Relaxed structures: PdCoO2 on Ge(111)

The contact is strained to fit the semiconductor's face, in one or more orientations, and the learned potential PET-MAD chose the terminations. DFT then relaxed each cell, with the semiconductor's middle held.

A periodic cell with two interfaces (Co39Ge111O80Pd26), relaxed in r2SCAN:
256
Lattice="-2.0067 10.4269 0 -8.0266 -6.9512 0 -3.4831 -3.5581 40.9838" pbc="T T T"
Ge -8.027 -6.951 1.229
Ge -6.02 -3.476 1.229
Ge -8.027 0 1.229
Ge -4.013 0 1.229
Ge -6.02 3.476 1.229
Ge -2.007 3.476 1.229
Ge -4.013 6.951 1.229
Ge -8.027 -2.317 2.048
Ge -4.013 -2.317 2.048
Ge -6.02 1.159 2.048
Ge -2.007 1.159 2.048
Ge -8.027 4.634 2.048
Ge -4.013 4.634 2.048
Ge -2.007 8.11 2.048
Ge -8.027 -2.317 4.506
Ge -4.013 -2.317 4.506
Ge -10.033 1.159 4.506
Ge -6.02 1.159 4.506
Ge -2.007 1.159 4.506
Ge -8.027 4.634 4.506
Ge -4.013 4.634 4.506
Ge -8.027 -4.634 5.325
Ge -6.02 -1.159 5.325
Ge -2.007 -1.158 5.325
Ge -8.027 2.317 5.325
Ge -4.013 2.317 5.325
Ge -6.02 5.793 5.325
Ge -2.007 5.793 5.325
Ge -6.117 5.793 7.725
Ge -7.995 -4.672 7.803
Ge -6.032 -1.141 7.814
Ge -1.97 -1.137 7.816
Ge -8.069 2.3 7.819
Ge -4.008 2.279 7.763
Ge -1.96 5.823 7.782
Ge -4.079 6.894 8.375
Ge -6.019 3.47 8.471
Ge -1.995 3.474 8.463
Ge -6.041 -3.444 8.699
Ge -3.994 -0.027 8.665
Ge -8.003 -6.94 8.806
Ge -7.995 0.018 8.768
Ge -4.183 6.826 10.761
Ge -5.94 3.514 10.883
Ge -1.986 3.493 10.874
O -2.699 7.758 10.901
Ge -6.001 -3.352 11.241
Ge -3.858 -0.008 11.175
Ge -7.772 0.033 11.326
Ge -7.875 -6.778 11.391
Ge -3.951 4.616 11.689
Ge -3.875 -2.367 11.921
Ge -8.152 -2.33 11.896
Ge -5.775 1.328 11.887
Ge -1.98 1.312 11.932
Ge -7.744 4.768 11.907
Ge -9.598 1.341 12.188
O -3.315 -3.005 13.645
O -3.938 4.604 13.559
O -8.849 -2.554 13.652
O -10.186 0.219 13.668
O -2.585 1.825 13.667
O -5.65 2.01 13.659
O -7.015 4.851 13.664
O -6.111 -2.877 13.849
O -7.782 -5.308 13.855
O -1.456 -0.742 13.874
O -4.397 -0.507 13.854
O -7.303 -0.209 13.859
O -8.587 2.392 13.855
Co -2.518 3.622 14.579
Co -5.486 3.868 14.58
Co -3.79 6.322 14.576
Co -4.759 -3.843 14.69
Co -7.61 -3.607 14.744
Co -8.826 -0.888 14.7
Co -4.227 1.154 14.698
Co -9.299 -6.02 14.777
Co -3.019 -1.433 14.757
Co -5.937 -1.199 14.767
Co -7.178 1.442 14.76
Co -10.127 1.769 14.817
Co -8.442 4.136 14.762
O -10.456 -1.631 15.486
O -4.063 2.939 15.493
O -5.302 5.551 15.485
O -6.24 -4.598 15.646
O -9.215 -4.26 15.592
O -4.558 -2.212 15.649
O -7.51 -1.893 15.646
O -6.962 3.177 15.592
O -3.658 7.926 15.606
O -7.943 -6.98 15.707
O -2.851 0.244 15.659
O -5.744 0.512 15.656
O -8.713 0.749 15.674
Pd -10.444 -1.641 17.533
Pd -4.072 2.925 17.544
Pd -5.308 5.549 17.535
Pd -6.24 -4.592 17.625
Pd -9.209 -4.28 17.59
Pd -4.561 -2.203 17.626
Pd -7.498 -1.891 17.623
Pd -2.86 0.234 17.634
Pd -5.752 0.51 17.639
Pd -8.696 0.751 17.645
Pd -6.971 3.174 17.602
Pd -3.641 7.934 17.6
Pd -7.932 -6.985 17.665
O -10.415 -1.645 19.544
O -7.929 -6.999 19.633
O -6.24 -4.591 19.605
O -9.18 -4.324 19.579
O -4.55 -2.173 19.608
O -7.473 -1.9 19.604
O -2.852 0.225 19.615
O -5.777 0.501 19.629
O -8.698 0.767 19.623
O -4.091 2.891 19.564
O -7.008 3.159 19.607
O -5.325 5.565 19.552
O -3.619 7.979 19.587
Co -9.484 -7.71 20.511
Co -7.785 -5.3 20.511
Co -6.088 -2.891 20.51
Co -9.027 -2.624 20.482
Co -4.39 -0.484 20.53
Co -7.32 -0.216 20.533
Co -10.257 0.043 20.491
Co -2.698 1.921 20.502
Co -5.621 2.19 20.531
Co -8.549 2.453 20.537
Co -3.932 4.59 20.474
Co -6.856 4.856 20.508
Co -5.163 7.261 20.489
O -9.334 -6.009 21.407
O -4.694 -3.878 21.406
O -7.643 -3.601 21.39
O -10.574 -3.331 21.392
O -2.998 -1.478 21.413
O -5.933 -1.201 21.439
O -8.878 -0.94 21.403
O -10.102 1.728 21.421
O -5.462 3.887 21.438
O -8.396 4.151 21.445
O -3.776 6.274 21.386
O -4.23 1.216 21.457
O -7.158 1.478 21.473
Pd -9.333 -6.034 23.38
Pd -4.707 -3.89 23.387
Pd -7.624 -3.602 23.356
Pd -10.602 -3.344 23.383
Pd -2.987 -1.457 23.393
Pd -5.91 -1.157 23.43
Pd -8.864 -0.926 23.384
Pd -10.071 1.717 23.4
Pd -8.38 4.119 23.441
Pd -3.795 6.272 23.374
Pd -4.236 1.229 23.471
Pd -7.133 1.481 23.487
Pd -5.48 3.862 23.459
O -7.612 -3.604 25.321
O -9.33 -6.034 25.353
O -4.715 -3.895 25.371
O -10.608 -3.339 25.376
O -2.985 -1.453 25.372
O -5.89 -1.144 25.431
O -8.839 -0.922 25.364
O -10.058 1.712 25.383
O -3.795 6.269 25.356
O -4.231 1.232 25.52
O -7.12 1.478 25.535
O -5.489 3.851 25.504
O -8.385 4.106 25.458
Co -9.169 -4.279 26.183
Co -10.374 -1.623 26.248
Co -7.98 -7.034 26.285
Co -6.256 -4.553 26.271
Co -4.52 -2.212 26.276
Co -7.455 -1.948 26.251
Co -2.778 0.188 26.318
Co -8.743 0.718 26.336
Co -11.637 1.005 26.261
Co -5.32 5.624 26.311
Co -5.743 0.476 26.434
Co -4.049 2.926 26.403
Co -7.03 3.174 26.44
O -9.006 -2.633 27.137
O -9.467 -7.748 27.174
O -6.075 -2.903 27.175
O -10.264 0.016 27.183
O -5.148 7.27 27.172
O -7.904 -5.326 27.256
O -7.326 -0.351 27.35
O -3.874 4.733 27.304
O -10.532 -5.008 27.352
O -4.207 -0.629 27.371
O -5.578 2.227 27.449
O -8.732 2.371 27.39
O -6.944 4.989 27.366
Ge -9.137 -4.994 28.675
Ge -5.46 -4.859 29.11
Ge -11.756 -1.733 29.092
Ge -3.622 -1.171 29.102
Ge -7.43 -1.007 29.112
Ge -9.393 2.105 29.152
Ge -5.481 2.377 29.291
O -4.099 3.502 29.635
Ge -7.449 -3.442 29.722
Ge -9.481 -7.154 29.791
Ge -9.649 -0.305 29.802
Ge -5.521 6.839 29.81
Ge -5.443 0.047 30.128
Ge -7.535 3.362 30.13
Ge -9.501 -7.042 32.31
Ge -11.472 -3.558 32.269
Ge -7.507 -3.542 32.273
Ge -9.542 -0.123 32.321
Ge -5.489 6.855 32.328
Ge -5.481 -0.064 32.537
Ge -7.477 3.403 32.538
Ge -7.517 -5.852 33.184
Ge -11.466 -5.831 33.202
Ge -9.509 -2.424 33.19
Ge -5.493 -2.431 33.184
Ge -11.516 1.07 33.177
Ge -7.546 1.052 33.217
Ge -5.407 4.539 33.205
Ge -11.51 -5.875 35.659
Ge -7.496 -5.875 35.659
Ge -9.503 -2.4 35.659
Ge -5.49 -2.4 35.659
Ge -11.51 1.076 35.659
Ge -7.496 1.076 35.659
Ge -5.49 4.552 35.659
Ge -9.503 -4.717 36.478
Ge -5.49 -4.717 36.478
Ge -11.51 -1.241 36.478
Ge -7.496 -1.241 36.478
Ge -3.483 -1.241 36.478
Ge -9.503 2.235 36.478
Ge -5.49 2.235 36.478
Ge -11.51 -8.192 38.936
Ge -9.503 -4.717 38.936
Ge -5.49 -4.717 38.936
Ge -11.51 -1.241 38.936
Ge -7.496 -1.241 38.936
Ge -9.503 2.235 38.936
Ge -5.49 2.235 38.936
Ge -9.503 -7.034 39.755
Ge -11.51 -3.558 39.755
Ge -7.496 -3.558 39.755
Ge -9.503 -0.082 39.755
Ge -5.49 -0.082 39.755
Ge -7.496 3.393 39.755
Ge -5.49 6.869 39.755

A periodic cell with two interfaces (Co27Ge60O57Pd18), relaxed in r2SCAN:
162
Lattice="8.0266 0 0 -4.0133 6.9512 0 3.8659 0.1436 40.6866" pbc="T T T"
Ge 2.007 3.476 1.229
Ge 6.02 3.476 1.229
Ge 0 6.951 1.229
Ge 4.013 6.951 1.229
Ge 2.007 1.158 2.048
Ge 6.02 1.158 2.048
Ge 0 4.634 2.048
Ge 4.013 4.634 2.048
Ge 2.007 1.158 4.506
Ge 6.02 1.158 4.506
Ge 0 4.634 4.506
Ge 4.013 4.634 4.506
Ge 0 2.317 5.325
Ge 4.013 2.317 5.325
Ge -2.007 5.793 5.325
Ge 2.007 5.793 5.325
Ge -0.012 2.335 7.743
Ge 4.027 2.234 7.791
Ge -2.047 5.734 7.821
Ge 1.985 5.825 7.784
Ge 2.026 3.475 8.479
Ge 8.011 0.053 8.578
Ge 6.006 3.391 8.679
Ge -0.062 6.881 8.699
Ge 1.992 3.56 10.885
Ge 8.09 0.131 11.044
Ge 6.115 2.942 11.155
Ge -0.221 6.764 11.224
O 4.834 5.497 11.263
Ge 1.968 1.372 11.863
Ge 4.105 4.043 11.929
Ge -0.06 4.392 11.883
Ge 5.952 0.624 12.015
O 1.985 1.892 13.69
O 0.562 4.291 13.679
O 3.421 4.277 13.682
O 1.99 6.708 13.734
O 4.687 1.935 13.8
O 7.314 1.942 13.805
O 5.999 4.287 13.83
O -0.691 6.597 13.847
O 4.665 6.607 13.845
Co 1.988 5.065 14.747
Co 1.985 0.404 14.849
Co 7.351 0.431 14.848
Co 0.629 2.724 14.777
Co 3.343 2.72 14.786
Co 6.002 2.732 14.83
Co -0.702 5.06 14.847
Co 4.678 5.063 14.841
Co 4.653 0.427 14.852
O 1.987 3.53 15.755
O 4.639 3.495 15.841
O 7.361 3.494 15.841
O 0.685 5.803 15.824
O 3.291 5.803 15.823
O 3.322 1.211 15.855
O 6 1.193 15.874
O 8.679 1.217 15.852
O 6 5.827 15.887
Pd 1.986 3.507 17.811
Pd 4.655 3.491 17.849
Pd 7.341 3.494 17.849
Pd 0.656 5.809 17.844
Pd 3.31 5.807 17.842
Pd 3.325 1.188 17.858
Pd 5.999 1.182 17.864
Pd 8.673 1.192 17.856
Pd 5.997 5.817 17.874
O 3.322 1.172 19.872
O 5.997 1.171 19.881
O 8.669 1.172 19.873
O 1.982 3.489 19.853
O 4.659 3.487 19.868
O 7.333 3.487 19.869
O 0.645 5.808 19.867
O 3.319 5.809 19.866
O 5.995 5.806 19.876
Co 1.982 1.946 20.891
Co 4.659 1.944 20.9
Co 7.333 1.943 20.903
Co 0.647 4.26 20.89
Co 3.318 4.26 20.888
Co 5.996 4.258 20.893
Co -0.691 6.579 20.895
Co 1.983 6.578 20.902
Co 4.655 6.579 20.896
O 1.983 0.399 21.915
O 4.658 0.398 21.929
O 7.334 0.398 21.936
O 0.647 2.718 21.925
O 3.318 2.718 21.919
O 5.995 2.717 21.929
O -0.692 5.032 21.913
O 1.983 5.03 21.924
O 4.658 5.031 21.913
Pd 4.654 0.403 23.95
Pd 10.001 0.411 23.915
Pd 3.317 2.716 23.934
Pd 5.988 2.711 23.948
Pd 8.663 2.715 23.949
Pd 4.643 5.032 23.916
Pd 7.335 5.03 23.912
Pd 7.328 0.399 23.975
Pd 1.978 5.04 23.95
O 9.982 0.443 25.928
O 4.606 5.036 25.931
O 7.352 5.023 25.917
O 4.658 0.401 25.986
O 3.318 2.714 25.963
O 5.987 2.704 25.983
O 8.654 2.707 25.992
O 1.978 5.053 25.997
O 7.326 0.398 26.05
Co 5.983 5.816 26.84
Co 3.301 1.169 26.96
Co 5.975 1.179 27.041
Co 8.68 1.18 27.028
Co 1.962 3.498 26.991
Co 4.646 3.501 26.958
Co 7.334 3.508 26.989
Co 0.623 5.79 27
Co 3.316 5.79 27.032
O 0.631 4.263 28.017
O 5.985 4.353 28.002
O -0.768 6.541 28.046
O 2.047 1.98 28.105
O 4.583 1.976 28.071
O 7.327 1.977 28.105
O 3.32 4.179 28.125
O 4.725 6.536 28.054
O 1.939 6.557 28.134
Ge 3.373 2.673 29.437
Ge 5.988 5.756 29.366
Ge 7.695 2.288 29.945
Ge 1.813 6.142 29.978
O 7.282 0.339 30.42
O 6.082 3.098 30.4
Ge 3.917 0.133 31.829
Ge 1.87 3.679 31.896
Ge 5.939 3.568 32.177
Ge 7.813 0.215 32.271
Ge 9.944 1.348 32.812
Ge 3.868 4.778 32.861
Ge 7.932 4.826 32.88
Ge 5.754 1.294 33.006
Ge 5.873 1.302 35.362
Ge 9.886 1.302 35.362
Ge 3.866 4.778 35.362
Ge 7.879 4.778 35.362
Ge 3.866 2.461 36.181
Ge 7.879 2.461 36.181
Ge 1.859 5.936 36.181
Ge 5.873 5.936 36.181
Ge 3.866 2.461 38.639
Ge 7.879 2.461 38.639
Ge 1.859 5.936 38.639
Ge 5.873 5.936 38.639
Ge 3.866 0.144 39.458
Ge 7.879 0.144 39.458
Ge 1.859 3.619 39.458
Ge 5.873 3.619 39.458

A periodic cell with two interfaces (Co27Ge58O57Pd18), relaxed in r2SCAN:
160
Lattice="8.0266 0 0 -4.0133 6.9512 0 -1.7178 0.7816 40.1091" pbc="T T T"
Ge -2.007 3.476 1.229
Ge 2.007 3.476 1.229
Ge -4.013 6.951 1.229
Ge 0 6.951 1.229
Ge 2.007 1.159 2.048
Ge 6.02 1.159 2.048
Ge 0 4.634 2.048
Ge 4.013 4.634 2.048
Ge 2.007 1.159 4.506
Ge 6.02 1.159 4.506
Ge 0 4.634 4.506
Ge 4.013 4.634 4.506
Ge 0 2.317 5.325
Ge 4.013 2.317 5.325
Ge -2.007 5.793 5.325
Ge 2.007 5.793 5.325
Ge 4.137 2.334 7.74
Ge -0.126 2.368 7.749
Ge 2.009 5.762 7.811
Ge -2.013 5.763 7.866
Ge 2.014 3.339 8.529
Ge -4.05 7.028 8.539
Ge 0.029 7.01 8.543
Ge -2.025 3.47 8.881
O 2.018 2.918 10.529
Ge 4.752 0.482 10.942
Ge 7.285 0.487 10.932
O -2.004 5.593 10.92
Ge 0.288 2.814 11.39
Ge 3.755 2.823 11.387
Ge -0.355 5.27 11.506
Ge 4.371 5.275 11.506
O 0.679 2.842 13.227
O 3.354 2.843 13.227
O -0.664 0.533 13.308
O 2.015 0.528 13.322
O 4.693 0.533 13.31
O -1.999 2.859 13.295
O -3.345 5.175 13.321
O -0.652 5.173 13.321
O 2.015 5.157 13.316
Co -0.677 2.074 14.327
Co 2.015 2.053 14.321
Co 4.706 2.074 14.328
Co -3.332 6.734 14.35
Co -0.666 6.733 14.35
Co 2.014 6.703 14.326
Co -1.999 4.374 14.355
Co 0.697 4.396 14.352
Co 3.333 4.396 14.352
O 0.682 1.319 15.355
O 3.348 1.317 15.355
O 6.029 1.312 15.355
O -0.661 3.619 15.363
O 2.015 3.611 15.355
O 4.69 3.619 15.363
O -1.999 5.939 15.374
O 0.681 5.929 15.368
O 3.348 5.929 15.368
Pd 0.681 1.308 17.37
Pd 3.351 1.308 17.371
Pd 6.029 1.311 17.37
Pd -0.665 3.623 17.373
Pd 2.015 3.624 17.371
Pd 4.693 3.623 17.375
Pd -1.998 5.942 17.375
Pd 0.68 5.937 17.373
Pd 3.351 5.936 17.373
O 0.677 1.308 19.387
O 3.354 1.31 19.388
O 6.029 1.31 19.389
O -0.662 3.623 19.39
O 2.016 3.623 19.387
O 4.691 3.624 19.393
O -1.999 5.942 19.39
O 0.676 5.944 19.386
O 3.355 5.943 19.387
Co -0.66 0.537 20.413
Co 2.015 0.536 20.412
Co 4.691 0.538 20.413
Co -1.999 2.852 20.422
Co 0.677 2.851 20.414
Co 3.354 2.852 20.418
Co -3.336 5.169 20.416
Co -0.662 5.169 20.412
Co 2.015 5.17 20.409
O -0.659 2.079 21.448
O 2.014 2.08 21.442
O -1.999 4.399 21.45
O 0.677 4.399 21.434
O 3.35 4.399 21.442
O -3.336 6.715 21.438
O -0.66 6.714 21.434
O 2.015 6.714 21.433
O 4.69 2.08 21.453
Pd 0.679 4.387 23.438
Pd -3.329 6.708 23.446
Pd -0.658 6.717 23.437
Pd 2.026 6.721 23.436
Pd -0.655 2.08 23.474
Pd 2.024 2.079 23.457
Pd 4.696 2.079 23.493
Pd -1.994 4.386 23.479
Pd 3.357 4.393 23.456
O -0.66 2.095 25.531
O 2.041 2.085 25.498
O -1.982 4.363 25.541
O 0.679 4.364 25.461
O 3.37 4.378 25.498
O -3.324 6.7 25.472
O -0.669 6.731 25.455
O 2.04 6.741 25.453
O 4.697 2.078 25.571
Co 0.686 5.942 26.384
Co 0.7 1.303 26.491
Co 3.341 1.288 26.536
Co 2.018 3.627 26.489
Co -1.979 5.939 26.491
Co 3.355 5.939 26.468
Co 6.051 1.296 26.555
Co -0.624 3.625 26.555
Co 4.693 3.626 26.572
O -3.326 5.238 27.603
O -0.595 5.22 27.594
O 1.973 5.212 27.591
O -4.591 7.44 27.578
O -2.066 7.437 27.627
O 0.675 7.42 27.568
O 0.764 2.812 27.652
O 3.295 2.826 27.656
O -1.973 2.853 27.658
Ge 0.664 6.049 28.918
Ge -3.452 6.645 28.953
Ge 2.122 2.869 29.186
Ge -1.803 3.083 29.537
O 6.242 1.309 29.906
Ge 2.269 0.82 31.273
Ge 4.329 4.196 31.303
Ge 0.177 4.155 31.421
Ge 6.231 0.819 31.684
Ge 2.254 5.34 32.207
Ge -1.773 5.452 32.252
Ge 0.303 1.885 32.36
Ge 4.177 1.973 32.362
Ge 0.289 1.94 34.784
Ge 4.302 1.94 34.784
Ge -1.718 5.416 34.784
Ge 2.296 5.416 34.784
Ge -1.718 3.099 35.603
Ge 2.296 3.099 35.603
Ge -3.724 6.574 35.603
Ge 0.289 6.574 35.603
Ge -1.718 3.099 38.061
Ge 2.296 3.099 38.061
Ge -3.724 6.574 38.061
Ge 0.289 6.574 38.061
Ge 2.296 0.782 38.88
Ge 6.309 0.782 38.88
Ge 0.289 4.257 38.88
Ge 4.302 4.257 38.88
